Relaxed surfaces of V5O9 (P-1)

Miller indices refer to the conventional cell with roughly a = 5.5 Å, b = 7.0 Å, c = 8.4 Å, alpha = 69.5°, beta = 75.1°, gamma = 71.0°. A slab's termination, or an adsorbate's site, needn't be the most stable one. Unless it was free, the lattice is the bulk crystal's, which may come from another functional.

A (10-2) slab with N added as an adsorbate (1 N, 54 O and 30 V atoms, net moment 39 μB), relaxed in RPBE with the first 53 atoms held:
85
Lattice="7.1172 0 0 -0.4293 14.0995 0 0 0 23.3594" pbc="T T F"
O 4.833 5.559 6.022
O 3.996 9.76 5.997
O 5.921 2.894 6.349
O 6.953 0.211 6.613
O 0.025 11.478 6.823
O 1.366 8.879 6.857
O 6.123 7.85 6.953
V 6.792 9.693 7.141
V 5.39 4.424 7.18
O 0.166 5.197 7.206
O 2.484 6.24 7.221
O 1.302 2.586 7.348
V 4.429 6.929 7.314
V 2.992 9.71 7.279
V 6.636 1.74 7.476
V 0.731 6.983 7.463
O 3.617 3.571 7.562
O 1.906 13.994 7.609
V 1.871 4.417 7.743
V 0.071 13.034 7.707
V 2.958 1.803 7.947
V 3.558 13.14 8.039
O 4.768 0.911 8.119
O 2.883 11.298 8.066
O 3.76 8.523 8.371
O 5.429 12.568 8.609
O 4.968 5.819 8.672
O 6.615 9.876 8.945
O 6.179 3.161 8.958
O 0.177 0.548 9.21
O 0.669 7.193 9.235
O 1.758 4.53 9.536
O 2.554 1.796 9.742
O 0.793 12.294 9.7
V 5.517 0.049 9.907
O 3.161 13.302 9.939
V 6.038 11.337 10.103
V 1.776 0.034 10.203
O 1.907 9.533 10.271
O 4.293 10.609 10.324
V 2.529 11.333 10.277
V 0.132 8.719 10.43
V 3.691 8.719 10.43
O 3.089 6.829 10.536
V 4.853 6.105 10.582
O 5.475 7.904 10.589
V 6.035 3.304 10.657
V 1.344 6.1 10.756
O 4.221 4.135 10.92
V 2.294 3.289 10.952
O 5.257 1.543 11.117
O 6.589 5.144 11.159
O 5.624 12.908 11.324
O 0.53 2.777 11.634
O 6.714 10.253 11.621
O 1.641 0.167 11.893
O 0.771 7.566 11.916
O 2.427 11.626 12.188
O 1.926 4.857 12.266
O 3.637 8.937 12.461
O 3.013 2.443 12.737
O 4.465 6.178 12.783
V 4.843 1.586 12.894
V 0.144 4.413 13.143
V 5.514 13.038 13.115
O 5.477 3.421 13.18
V 3.713 4.388 13.268
O 3.769 13.909 13.294
V 1.175 1.627 13.387
V 6.658 10.477 13.391
O 6.509 0.765 13.474
V 2.957 10.509 13.548
V 4.397 7.765 13.574
O 4.904 11.21 13.64
O 0.104 12.257 13.641
V 0.598 7.742 13.724
V 2.006 13.032 13.671
O 1.249 9.609 13.89
O 0.172 5.948 14.006
O 6.026 8.58 13.985
O 0.788 3.103 14.237
O 1.886 0.464 14.494
N 3.419 4.512 14.798
O 3.381 7.843 14.839
O 2.551 11.9 14.828

A (10-2) slab (54 O and 30 V atoms, net moment 42 μB), relaxed in RPBE with the first 53 atoms held:
84
Lattice="7.1172 0 0 -0.4293 14.0995 0 0 0 23.3594" pbc="T T F"
O 4.833 5.559 6.022
O 3.996 9.76 5.997
O 5.921 2.894 6.349
O 6.953 0.211 6.613
O 0.025 11.478 6.823
O 1.366 8.879 6.857
O 6.123 7.85 6.953
V 6.792 9.693 7.141
V 5.39 4.424 7.18
O 0.166 5.197 7.206
O 2.484 6.24 7.221
O 1.302 2.586 7.348
V 4.429 6.929 7.314
V 2.992 9.71 7.279
V 6.636 1.74 7.476
V 0.731 6.983 7.463
O 3.617 3.571 7.562
O 1.906 13.994 7.609
V 1.871 4.417 7.743
V 0.071 13.034 7.707
V 2.958 1.803 7.947
V 3.558 13.14 8.039
O 4.768 0.911 8.119
O 2.883 11.298 8.066
O 3.76 8.523 8.371
O 5.429 12.568 8.609
O 4.968 5.819 8.672
O 6.615 9.876 8.945
O 6.179 3.161 8.958
O 0.177 0.548 9.21
O 0.669 7.193 9.235
O 1.758 4.53 9.536
O 2.554 1.796 9.742
O 0.793 12.294 9.7
V 5.517 0.049 9.907
O 3.161 13.302 9.939
V 6.038 11.337 10.103
V 1.776 0.034 10.203
O 1.907 9.533 10.271
O 4.293 10.609 10.324
V 2.529 11.333 10.277
V 0.132 8.719 10.43
V 3.691 8.719 10.43
O 3.089 6.829 10.536
V 4.853 6.105 10.582
O 5.475 7.904 10.589
V 6.035 3.304 10.657
V 1.344 6.1 10.756
O 4.221 4.135 10.92
V 2.294 3.289 10.952
O 5.257 1.543 11.117
O 6.589 5.144 11.159
O 5.624 12.908 11.324
O 0.518 2.789 11.647
O 6.713 10.246 11.625
O 1.633 0.176 11.902
O 0.766 7.563 11.914
O 2.414 11.62 12.187
O 1.952 4.872 12.251
O 3.623 8.915 12.486
O 3.043 2.428 12.736
V 3.822 4.299 12.821
O 4.501 6.142 12.792
V 4.854 1.535 12.912
V 5.509 13.02 13.117
V 0.192 4.405 13.153
O 5.476 3.442 13.251
O 3.765 13.87 13.299
V 1.175 1.599 13.382
V 6.65 10.456 13.397
O 6.511 0.752 13.508
V 2.953 10.51 13.544
V 4.392 7.729 13.579
O 4.896 11.198 13.639
V 0.589 7.744 13.716
O 0.097 12.242 13.652
V 1.989 13.014 13.679
O 1.256 9.588 13.906
O 0.242 5.96 14.038
O 6.018 8.559 14.002
O 0.859 3.128 14.244
O 1.891 0.445 14.509
O 2.547 11.88 14.838
O 3.391 7.682 14.864

A (10-2) slab with O added as an adsorbate (55 O and 30 V atoms, net moment 40 μB), relaxed in RPBE with the first 53 atoms held:
85
Lattice="7.1172 0 0 -0.4293 14.0995 0 0 0 23.3594" pbc="T T F"
O 4.833 5.559 6.022
O 3.996 9.76 5.997
O 5.921 2.894 6.349
O 6.953 0.211 6.613
O 0.025 11.478 6.823
O 1.366 8.879 6.857
O 6.123 7.85 6.953
V 6.792 9.693 7.141
V 5.39 4.424 7.18
O 0.166 5.197 7.206
O 2.484 6.24 7.221
O 1.302 2.586 7.348
V 4.429 6.929 7.314
V 2.992 9.71 7.279
V 6.636 1.74 7.476
V 0.731 6.983 7.463
O 3.617 3.571 7.562
O 1.906 13.994 7.609
V 1.871 4.417 7.743
V 0.071 13.034 7.707
V 2.958 1.803 7.947
V 3.558 13.14 8.039
O 4.768 0.911 8.119
O 2.883 11.298 8.066
O 3.76 8.523 8.371
O 5.429 12.568 8.609
O 4.968 5.819 8.672
O 6.615 9.876 8.945
O 6.179 3.161 8.958
O 0.177 0.548 9.21
O 0.669 7.193 9.235
O 1.758 4.53 9.536
O 2.554 1.796 9.742
O 0.793 12.294 9.7
V 5.517 0.049 9.907
O 3.161 13.302 9.939
V 6.038 11.337 10.103
V 1.776 0.034 10.203
O 1.907 9.533 10.271
O 4.293 10.609 10.324
V 2.529 11.333 10.277
V 0.132 8.719 10.43
V 3.691 8.719 10.43
O 3.089 6.829 10.536
V 4.853 6.105 10.582
O 5.475 7.904 10.589
V 6.035 3.304 10.657
V 1.344 6.1 10.756
O 4.221 4.135 10.92
V 2.294 3.289 10.952
O 5.257 1.543 11.117
O 6.589 5.144 11.159
O 5.624 12.908 11.324
O 0.53 2.781 11.636
O 6.714 10.249 11.62
O 1.641 0.178 11.899
O 0.772 7.565 11.915
O 2.42 11.623 12.187
O 1.954 4.852 12.258
O 3.631 8.93 12.46
O 3.038 2.456 12.749
O 4.481 6.158 12.766
V 4.853 1.562 12.894
V 0.164 4.408 13.142
V 5.509 13.031 13.117
O 5.48 3.437 13.171
V 3.738 4.353 13.214
O 3.765 13.888 13.293
V 1.173 1.611 13.382
V 6.655 10.465 13.392
O 6.506 0.761 13.491
V 2.956 10.51 13.547
V 4.392 7.746 13.558
O 4.901 11.201 13.638
O 0.099 12.25 13.644
V 0.602 7.743 13.72
V 1.999 13.024 13.674
O 1.255 9.6 13.896
O 0.2 5.946 14.009
O 6.026 8.56 13.977
O 0.804 3.114 14.231
O 1.885 0.454 14.501
O 3.454 4.54 14.766
O 3.384 7.779 14.833
O 2.551 11.89 14.831

A (10-2) slab with Cl added as an adsorbate (1 Cl, 54 O and 30 V atoms, net moment 41 μB), relaxed in RPBE with the first 53 atoms held:
85
Lattice="7.1172 0 0 -0.4293 14.0995 0 0 0 23.3594" pbc="T T F"
O 4.833 5.559 6.022
O 3.996 9.76 5.997
O 5.921 2.894 6.349
O 6.953 0.211 6.613
O 0.025 11.478 6.823
O 1.366 8.879 6.857
O 6.123 7.85 6.953
V 6.792 9.693 7.141
V 5.39 4.424 7.18
O 0.166 5.197 7.206
O 2.484 6.24 7.221
O 1.302 2.586 7.348
V 4.429 6.929 7.314
V 2.992 9.71 7.279
V 6.636 1.74 7.476
V 0.731 6.983 7.463
O 3.617 3.571 7.562
O 1.906 13.994 7.609
V 1.871 4.417 7.743
V 0.071 13.034 7.707
V 2.958 1.803 7.947
V 3.558 13.14 8.039
O 4.768 0.911 8.119
O 2.883 11.298 8.066
O 3.76 8.523 8.371
O 5.429 12.568 8.609
O 4.968 5.819 8.672
O 6.615 9.876 8.945
O 6.179 3.161 8.958
O 0.177 0.548 9.21
O 0.669 7.193 9.235
O 1.758 4.53 9.536
O 2.554 1.796 9.742
O 0.793 12.294 9.7
V 5.517 0.049 9.907
O 3.161 13.302 9.939
V 6.038 11.337 10.103
V 1.776 0.034 10.203
O 1.907 9.533 10.271
O 4.293 10.609 10.324
V 2.529 11.333 10.277
V 0.132 8.719 10.43
V 3.691 8.719 10.43
O 3.089 6.829 10.536
V 4.853 6.105 10.582
O 5.475 7.904 10.589
V 6.035 3.304 10.657
V 1.344 6.1 10.756
O 4.221 4.135 10.92
V 2.294 3.289 10.952
O 5.257 1.543 11.117
O 6.589 5.144 11.159
O 5.624 12.908 11.324
O 0.534 2.782 11.623
O 6.711 10.248 11.62
O 1.628 0.166 11.895
O 0.772 7.564 11.913
O 1.967 4.857 12.242
O 2.413 11.616 12.19
O 3.633 8.936 12.45
O 3.033 2.415 12.723
O 4.482 6.169 12.77
V 4.836 1.533 12.898
V 3.81 4.332 13.022
O 5.496 3.435 13.099
V 0.175 4.407 13.12
V 5.501 13.021 13.116
O 3.753 13.855 13.291
V 1.169 1.599 13.379
V 6.649 10.459 13.392
O 6.496 0.749 13.492
V 2.952 10.498 13.546
V 4.386 7.757 13.564
O 4.895 11.195 13.639
O 0.094 12.242 13.647
V 0.599 7.74 13.721
V 1.991 13.006 13.681
O 1.249 9.599 13.888
O 0.206 5.944 13.994
O 6.025 8.562 13.983
O 0.791 3.098 14.216
O 1.88 0.44 14.498
O 3.356 7.823 14.822
O 2.542 11.876 14.839
Cl 3.531 4.455 15.245

A (10-2) slab (72 O and 40 V atoms, net moment 56 μB), relaxed in r2SCAN:
112
Lattice="6.9835 0 0 -0.399 13.9444 0 0 0 26.0783" pbc="T T F"
O 4.771 5.385 7.291
O 5.866 2.799 7.618
O 4.544 9.792 7.665
O 6.888 0.167 7.869
O 0.088 11.37 8.03
O 1.303 8.794 8.102
O 5.993 7.641 8.209
V 6.391 9.544 8.338
V 5.359 4.306 8.426
O 0.196 5.126 8.433
O 2.451 6.136 8.398
V 3.028 9.549 8.506
O 1.305 2.506 8.623
V 4.315 6.748 8.613
V 6.557 1.604 8.722
V 0.725 6.958 8.701
O 3.576 3.467 8.771
V 1.85 4.339 8.943
V 0.14 12.739 8.987
O 1.887 13.8 9.027
V 2.958 1.738 9.206
V 3.612 12.853 9.217
O 4.729 0.825 9.331
O 2.823 11.135 9.336
O 3.644 8.316 9.626
O 5.392 12.406 9.838
O 4.901 5.66 9.885
O 6.035 3.092 10.139
O 6.423 9.737 10.103
O 0.161 0.569 10.428
O 0.647 7.134 10.42
O 1.734 4.489 10.679
O 0.778 12.071 10.838
O 2.62 1.814 10.962
O 3.217 13.072 11.115
V 1.845 0.016 11.197
V 5.424 0.072 11.2
O 1.851 9.404 11.383
V 2.506 11.14 11.389
V 5.971 11.199 11.402
O 4.268 10.443 11.515
V 0.081 8.676 11.644
O 3.018 6.718 11.677
V 3.607 8.615 11.669
V 5.831 3.247 11.814
V 4.759 6.026 11.836
O 5.375 7.782 11.767
V 1.329 6.042 11.898
O 4.11 4.122 12.002
V 2.372 3.298 12.08
O 5.127 1.491 12.247
O 6.487 5.091 12.227
O 5.608 12.763 12.486
O 0.567 2.744 12.7
O 6.681 10.124 12.822
O 1.767 0.095 13.003
O 0.766 7.485 13.076
O 2.437 11.4 13.256
O 1.967 4.836 13.378
O 3.51 8.761 13.592
O 4.389 6.089 13.831
O 3.03 2.489 13.851
V 0.161 4.282 13.999
O 5.407 3.458 14.076
V 1.205 1.538 14.18
V 4.758 1.554 14.243
V 3.686 4.333 14.265
O 3.742 13.742 14.311
O 6.499 0.862 14.401
V 2.053 12.849 14.434
V 5.51 12.909 14.41
O 4.85 11.082 14.563
V 3.146 10.326 14.676
V 6.611 10.384 14.689
O 0.284 12.12 14.695
V 4.093 7.508 14.879
V 0.688 7.564 14.882
O 5.9 8.452 14.963
O -0.087 5.765 15.116
O 1.357 9.454 15.24
O 0.799 3.091 15.399
O 1.886 0.446 15.658
O 2.372 7.011 15.651
O 3.482 4.488 15.939
O 2.695 11.787 15.975
O 4.616 1.92 16.193
O 3.726 9.118 16.241
O 5.474 13.208 16.452
O 4.788 6.755 16.747
O 6.295 10.39 16.743
V 6.559 5.842 16.872
V 5.506 8.671 16.861
V 0.683 3.24 17.135
O 0.247 7.724 17.052
V 1.994 8.786 17.092
O 5.941 4.113 17.308
V 1.808 0.622 17.378
V 2.96 5.976 17.357
V 5.202 0.832 17.465
O 1.228 5.074 17.456
O 2.337 2.454 17.645
V 6.089 11.975 17.572
O 0.082 1.444 17.68
V 4.158 3.274 17.652
V 2.726 11.98 17.74
O 3.124 13.883 17.869
O 2.046 10.155 18.048
O 0.832 12.73 17.976
O 2.629 7.413 18.209
O 4.573 11.733 18.414
O 3.651 4.781 18.46
O 4.745 2.195 18.787

A (121) slab (72 O and 40 V atoms, net moment 56 μB), relaxed in r2SCAN:
112
Lattice="8.7341 0 0 3.6767 9.621 0 0 0 28.3052" pbc="T T F"
O 1.363 2.292 7.393
O 4.607 9.059 7.602
O 4.15 6.133 7.967
O 8.767 6.952 8.273
V 1.165 0.787 8.535
O 3.592 3.383 8.502
V 1.615 3.583 8.496
O 3.278 0.502 8.638
O 8.436 4.096 8.557
V 7.626 8.45 8.718
O 6.337 7.246 8.849
O 8.051 1.317 8.915
V 7.475 5.655 9.018
V 4.387 7.746 9.119
O 5.992 4.481 9.19
V 4.082 5.051 9.225
O 11.238 8.149 9.226
O 2.095 5.246 9.326
V 7.128 2.957 9.397
O 5.67 1.69 9.483
V 6.808 0.192 9.799
V 3.793 1.994 9.754
V 9.97 6.848 9.775
O 1.734 2.406 9.908
O 4.842 9.315 10.145
O 8.809 8.619 10.151
O 4.397 6.435 10.523
O 8.185 5.956 10.679
O 7.584 3.13 11.065
O 3.779 3.567 11.096
O 7.206 0.37 11.466
O 3.249 1.055 11.473
O 10.288 7.157 11.742
V 2.064 2.841 11.814
V 8.27 7.628 11.873
O 6.474 7.912 11.891
V 5.311 9.506 11.955
O 9.886 4.312 12.125
V 7.877 4.678 12.224
O 0.752 1.558 12.273
O 6.044 5.062 12.268
V 4.981 6.716 12.339
O 3.925 8.358 12.604
V 7.581 1.888 12.665
O 5.622 2.225 12.681
V 4.678 3.869 12.8
O 8.885 9.115 12.91
O 3.514 5.534 12.963
V 10.882 8.718 12.989
V 4.273 0.987 13.12
V 10.532 5.821 13.194
O 8.433 6.271 13.271
O 3.075 2.704 13.457
O 7.883 3.453 13.678
O 2.477 0.175 13.884
O 7.499 0.642 14.055
O 5.5 6.952 14.25
O 10.522 7.418 14.421
O 5.117 4.141 14.628
O 9.925 4.889 14.848
O 4.566 1.322 15.034
V 2.468 1.773 15.111
V 8.727 6.607 15.185
O 9.485 2.059 15.342
V 5.794 8.496 15.317
O 7.791 8.1 15.395
V 8.321 3.724 15.505
O 7.377 5.368 15.624
V 5.419 5.705 15.64
O 4.017 8.857 15.702
V 8.018 0.878 15.966
O 6.956 2.532 16.037
O 3.514 6.036 16.032
V 5.123 2.916 16.081
O 3.113 3.282 16.18
V 11.365 7.709 16.35
O 10.202 9.303 16.414
V 8.406 9.587 16.432
V 2.202 4.753 16.491
O 2.712 0.437 16.564
O 9.751 6.539 16.833
O 5.793 7.223 16.839
O 9.22 4.027 17.209
O 5.416 4.463 17.241
O 4.815 1.638 17.627
O 8.603 1.159 17.782
O 3.1 7.9 18.16
O 7.867 8.596 18.154
O 2.531 5.187 18.397
V 3.03 0.745 18.53
V 6.192 7.401 18.506
V 9.206 5.6 18.551
O 7.33 5.904 18.822
V 5.872 4.637 18.908
O 2.17 2.348 18.979
V 8.917 2.543 19.08
O 7.008 3.113 19.116
O 5.438 9.065 19.079
V 12.289 9.469 19.186
V 5.525 1.939 19.288
O 4.949 6.277 19.39
O 6.662 0.347 19.456
V 9.05 8.765 19.587
O 4.564 3.498 19.749
O 9.721 7.092 19.667
V 2.65 4.011 19.81
O 9.407 4.211 19.803
V 3.1 6.806 19.77
O 4.232 0.642 20.032
O 8.849 1.46 20.338
O 3.335 8.156 20.703
O 2.902 5.302 20.912

A (122) slab (72 O and 40 V atoms, net moment 56 μB), relaxed in r2SCAN:
112
Lattice="8.8154 0 0 3.0116 10.4437 0 0 0 27.1872" pbc="T T F"
O 2.002 0.541 7.441
O 4.618 2.176 7.505
O 7.111 4.04 7.906
O 2.29 3.214 8.132
V 3.365 1.601 8.419
O 9.45 5.589 8.437
V 2.459 4.832 8.54
O 4.432 4.851 8.517
O 2.84 6.793 8.519
O 5.196 8.51 8.631
V 4.248 10.079 8.66
O 6.742 6.594 8.841
O 7.321 10.32 8.924
V 5.523 3.299 8.955
V 4.742 6.649 8.998
V 7.762 4.971 9.109
O 9.011 8.365 9.08
O 6.745 1.655 9.18
V 7.042 8.432 9.263
O 11.306 10.015 9.383
V 9.162 10.305 9.377
V 10.036 6.959 9.617
O 1.591 1.013 9.834
V 8.49 1.746 9.799
O 4.145 2.484 9.99
O 8.828 3.487 9.998
O 6.407 4.344 10.353
O 2.277 5.083 10.386
O 4.603 6.772 10.709
O 8.752 6.007 10.851
O 6.847 8.497 10.983
O 11.002 7.628 11.128
O 9.271 10.12 11.287
V 11.25 9.424 11.358
V 9.791 4.201 11.494
O 8.477 1.073 11.567
O 4.319 9.387 11.605
V 1.729 0.793 11.848
O 1.987 2.776 11.809
O 3.615 0.663 11.949
V 3.962 2.6 11.919
V 3.185 6.069 11.934
O 4.26 4.541 12.12
O 5.885 2.418 12.236
V 6.154 4.367 12.203
V 5.359 7.81 12.207
V 7.637 9.613 12.399
O 6.542 6.266 12.48
O 8.155 4.141 12.583
V 8.368 6.223 12.676
V 6.896 1.013 12.752
O 10.392 5.53 12.893
O 8.708 7.959 13.031
O 3.982 7.143 13.275
O 10.944 9.693 13.303
O 6.24 8.885 13.494
O 1.484 0.9 13.693
O 5.596 0.093 13.884
O 3.743 2.642 13.912
O 7.832 1.826 14.157
O 6.147 4.256 14.294
V 9.644 8.773 14.435
V 8.172 3.562 14.511
O 8.384 5.644 14.604
O 1.183 3.519 14.707
V 0.088 0.172 14.788
V 2.365 1.976 14.98
V 1.57 5.419 14.985
O 10.655 7.367 14.951
O 3.464 5.244 15.067
O 4.11 9.122 15.238
V 4.539 3.716 15.253
V 3.763 7.185 15.268
V 5.995 8.993 15.339
O 5.738 7.009 15.379
O 3.405 0.398 15.582
O 8.063 8.712 15.62
V 6.748 5.584 15.693
V 5.29 0.361 15.829
O 10.28 10.109 15.9
O 5.537 2.157 16.06
O 0.877 1.288 16.204
O 7.788 3.779 16.336
O 3.121 3.013 16.478
O 5.448 4.703 16.802
O 10.133 5.441 16.835
O 7.712 6.298 17.189
O 3.58 7.301 17.197
V 8.049 8.039 17.388
O 6.133 8.772 17.353
V 6.504 2.826 17.57
V 10.389 9.924 17.81
O 8.245 10.214 17.804
V 0.682 1.353 17.924
O 9.795 8.13 18.008
O 7.528 1.421 18.107
V 8.778 4.814 18.078
V 2.983 3.136 18.19
V 2.201 6.487 18.232
O 0.982 3.192 18.347
O 3.415 9.909 18.264
V 6.488 10.149 18.527
O 2.529 1.275 18.556
V 5.266 4.953 18.648
O 4.884 2.993 18.668
O 7.089 4.197 18.75
O 3.292 4.935 18.67
V 4.36 8.184 18.768
O 5.435 6.571 19.055
O 9.428 5.746 19.281
O 3.106 7.609 19.682
O 5.722 9.244 19.747

A (103) slab (90 O and 50 V atoms, net moment 70 μB), relaxed in r2SCAN:
140
Lattice="6.9835 0 0 -2.5332 16.2161 0 0 0 26.2805" pbc="T T F"
O 4.663 2.545 7.445
O 1.793 6.122 7.399
O -0.977 9.842 7.365
O 3.207 13.336 7.426
O 2.735 0.7 7.501
O 4.117 7.673 7.45
O 0.888 11.657 7.511
O -1.973 15.351 7.517
O -0.276 4.307 7.551
O 2.649 9.982 7.967
V 0.241 5.872 8.135
V 4.442 9.338 8.073
V 3.476 6.203 8.22
V 0.717 9.56 8.178
V 2.719 11.956 8.197
V 3.193 2.523 8.308
V 6.427 2.644 8.319
V 3.552 15.206 8.338
V -0.095 15.51 8.345
V -0.626 11.911 8.405
O 1.624 15.004 8.835
O 1.241 2.39 8.854
O 3.192 4.331 8.876
O 0.524 7.889 8.872
O 4.546 11.363 8.856
O -0.639 13.588 8.941
O 6.03 0.776 8.978
O 5.322 6.089 9.147
O 0.041 10.692 9.732
O 4.797 8.95 9.804
O 3.627 1.751 9.863
O 5.825 3.286 9.939
O 0.767 5.39 9.881
O 2.877 6.916 9.868
O 2.157 12.376 9.894
O 3.975 14.462 9.912
O -0.765 16.027 9.931
V 5.352 1.46 10.601
V 1.803 1.613 10.576
V 2.521 4.944 10.597
V 5.946 4.967 10.634
V 4.606 7.314 10.74
V 1.085 7.377 10.657
V 5.15 10.709 10.747
V -1.273 14.227 10.716
V 2.191 14.231 10.685
V 1.683 10.845 10.922
O 2.23 3.356 11.414
O 4.202 5.406 11.449
O -0.63 6.859 11.435
O 1.226 9.008 11.386
O -1.719 12.474 11.411
O 2.33 16.025 11.435
O 3.393 10.504 11.475
O 0.451 14.038 11.471
O 0.098 1.531 11.598
O 1.764 6.185 12.192
O -1.194 9.885 12.327
O 2.853 13.427 12.34
O 2.523 0.877 12.366
O 4.655 2.329 12.366
O -0.367 4.336 12.357
O 3.94 7.899 12.368
O 0.972 11.487 12.432
O -1.904 14.993 12.401
V 4.564 13.176 13.042
V 0.777 0.384 13.145
V 4.253 0.399 13.104
V 2.876 2.796 13.135
V 0.56 9.698 13.14
V 4.051 9.698 13.14
V 1.087 13.304 13.066
V 6.383 2.782 13.176
V 0.032 6.092 13.214
V 3.539 6.22 13.239
O 0.147 7.909 13.848
O 5.98 0.851 13.915
O 1.129 2.303 13.915
O 3.023 4.403 13.879
O 5.249 5.97 13.941
O 4.163 11.497 13.913
O 1.486 15.06 13.924
O 2.313 9.512 13.953
O -0.645 13.211 14.089
O 3.554 1.649 14.683
O 5.772 3.371 14.846
O 0.668 5.358 14.81
O 4.709 8.893 14.806
O 1.749 12.537 14.846
O 3.9 13.99 14.832
O 2.839 6.922 14.87
O -0.107 10.388 14.895
O -1.111 16.041 14.866
V -0.564 8.551 15.359
V 2.953 8.688 15.534
V 3.496 12.082 15.541
V 2.392 5.169 15.565
V 5.911 5.165 15.595
V 0.034 12.02 15.624
V 2.157 14.429 15.647
V 1.849 1.567 15.705
V 5.284 1.72 15.679
V -1.402 14.452 15.684
O 1.884 3.369 16.349
O 2.278 16.11 16.341
O 0.026 1.429 16.417
O 4.128 4.934 16.369
O -1.037 7.02 16.387
O -1.758 12.48 16.413
O 0.352 14.006 16.399
O 1.078 8.704 16.549
O 3.306 10.446 16.477
O 2.78 13.308 17.133
O 4.606 2.404 17.303
O 1.758 5.808 17.339
O 2.411 0.79 17.426
O -0.505 4.392 17.446
O 3.557 8.033 17.425
O 0.595 11.507 17.408
O -2.073 15.065 17.405
V 1.214 3.886 17.936
V 4.55 4.19 17.942
V 1.745 7.485 17.876
V 4.208 0.536 17.962
V 0.46 0.657 17.973
V 5.384 7.44 18.084
V 0.402 9.836 18.103
V 4.627 13.193 18.061
V 0.879 13.524 18.146
V 3.661 10.058 18.208
O 5.453 9.414 18.313
O 1.395 15.09 18.729
O 5.973 0.635 18.835
O 0.918 2.48 18.779
O 3.092 4.046 18.763
O 0.231 7.739 18.77
O 3.986 11.723 18.83
O 4.896 6.06 18.854
O 2.096 9.554 18.916
O -0.674 13.274 18.882

A (201) slab (90 O and 50 V atoms, net moment 70 μB), relaxed in r2SCAN:
140
Lattice="6.9835 0 0 -2.9322 15.6848 0 0 0 27.168" pbc="T T F"
O 6.168 2.529 7.367
O 2.17 10.432 7.404
O 1.75 1.033 7.576
O 3.719 8.289 7.583
O -0.832 6.95 7.831
O 0.598 14.552 7.821
O 2.923 12.971 8.046
V 1.128 2.542 8.051
O 3.122 3.372 8.143
O 0.745 4.527 8.193
V 5.301 8.503 8.32
V 2.014 8.592 8.279
V 4.803 2.551 8.392
V -0.92 14.971 8.526
O 4.627 10.597 8.589
V 2.862 11.365 8.603
V 2.387 14.676 8.619
O 0.081 9.434 8.708
V -0.779 5.449 8.764
V 2.558 5.147 8.894
V -0.626 11.463 8.927
O 4.676 0.945 9
O 4.127 15.271 8.974
O 1.849 6.917 9.097
O 4.313 5.678 9.238
O -1.209 13.164 9.336
O 1.199 11.703 9.623
O 5.493 3.512 9.654
O 2.537 9.59 9.845
O 0.997 2.194 9.853
O 4.918 8.307 10.081
O -0.469 15.662 10.146
O -0.416 6.021 10.428
O 1.947 14.346 10.353
O 2.024 4.736 10.591
V 0.759 9.893 10.621
V 0.647 0.386 10.699
V 4.222 10.006 10.723
O 3.587 11.885 10.654
O -0.988 10.863 10.77
V 4.155 0.391 10.899
V 1.347 6.52 11.075
V 4.785 6.557 11.052
O 3.488 2.274 11.273
V 1.84 12.684 11.338
V -1.632 12.8 11.251
O 5.931 1.145 11.424
V 1.697 3.073 11.384
V 5.19 3.198 11.523
O 0.648 8.32 11.455
O 3.046 7.069 11.65
O -2.358 14.45 11.674
O 0.086 13.16 11.864
O 4.589 4.852 11.99
O -0.004 3.449 12.246
O 1.448 10.865 12.157
O 1.357 1.3 12.397
O 4.052 9.582 12.395
O 5.433 7.337 12.692
O 0.817 15.669 12.698
O 0.862 6.043 12.902
O 2.479 13.417 12.913
O -2.091 12.154 13.063
V 3.074 1.641 13.284
V 6.585 1.588 13.259
O 2.406 3.607 13.262
V 3.68 7.749 13.302
V 0.172 7.756 13.305
O 4.836 2.534 13.418
V 0.715 13.938 13.584
V 4.207 13.938 13.584
O -0.474 9.656 13.75
V 0.682 4.441 13.866
V 4.19 4.434 13.863
O 1.956 8.583 13.906
V 1.287 10.549 13.884
V 4.76 10.602 13.909
O 6.453 0.036 14.105
O 3.5 6.147 14.266
O -1.05 14.458 14.255
O 5.913 4.853 14.476
O 0.612 12.206 14.47
O 0.31 2.608 14.773
O 3.005 10.89 14.771
O 4.366 8.741 14.922
O 2.914 1.326 15.011
O -0.227 7.338 15.178
O 1.343 14.715 15.304
O 1.316 5.122 15.518
O 3.787 13.426 15.494
V -0.828 8.993 15.645
O 3.714 3.87 15.713
O -1.569 11.045 15.744
V 2.665 9.118 15.784
V -0.41 15.191 15.83
O 0.874 9.917 15.895
V 3.062 15.075 15.917
V -0.424 5.633 16.116
V 3.015 5.67 16.093
V 0.207 11.8 16.269
O 5.35 1.327 16.398
V 0.14 2.185 16.445
O 0.775 0.306 16.514
V 3.603 2.297 16.547
V 3.715 11.804 16.469
O 2.338 7.454 16.577
O 4.778 6.169 16.74
O -0.517 13.529 16.815
O 1.899 12.213 17.022
O -0.556 3.883 17.087
O 1.825 2.6 17.323
O 3.365 9.996 17.315
O 3.163 0.488 17.545
O -1.131 8.678 17.514
O 2.639 14.711 17.832
O 0.049 6.512 17.93
O 2.513 5.273 18.071
V 4.988 0.727 18.241
O -0.314 11.245 18.168
O 4.286 12.604 18.194
V 1.804 7.043 18.274
V 5.141 6.741 18.404
O 4.281 2.757 18.46
V -0.957 13.199 18.549
V 1.5 0.825 18.565
O -0.265 1.594 18.58
V 2.35 12.904 18.642
V 6.044 3.688 18.848
V -0.441 9.64 18.776
V 2.348 3.599 18.889
O 3.617 7.663 18.975
O 1.24 8.818 19.025
V 3.234 9.648 19.117
O -1.494 14.904 19.122
O 5.194 5.24 19.337
O 0.831 13.323 19.347
O 0.643 3.901 19.585
O 2.612 11.157 19.592
O 2.192 1.758 19.764
O -1.806 9.661 19.801
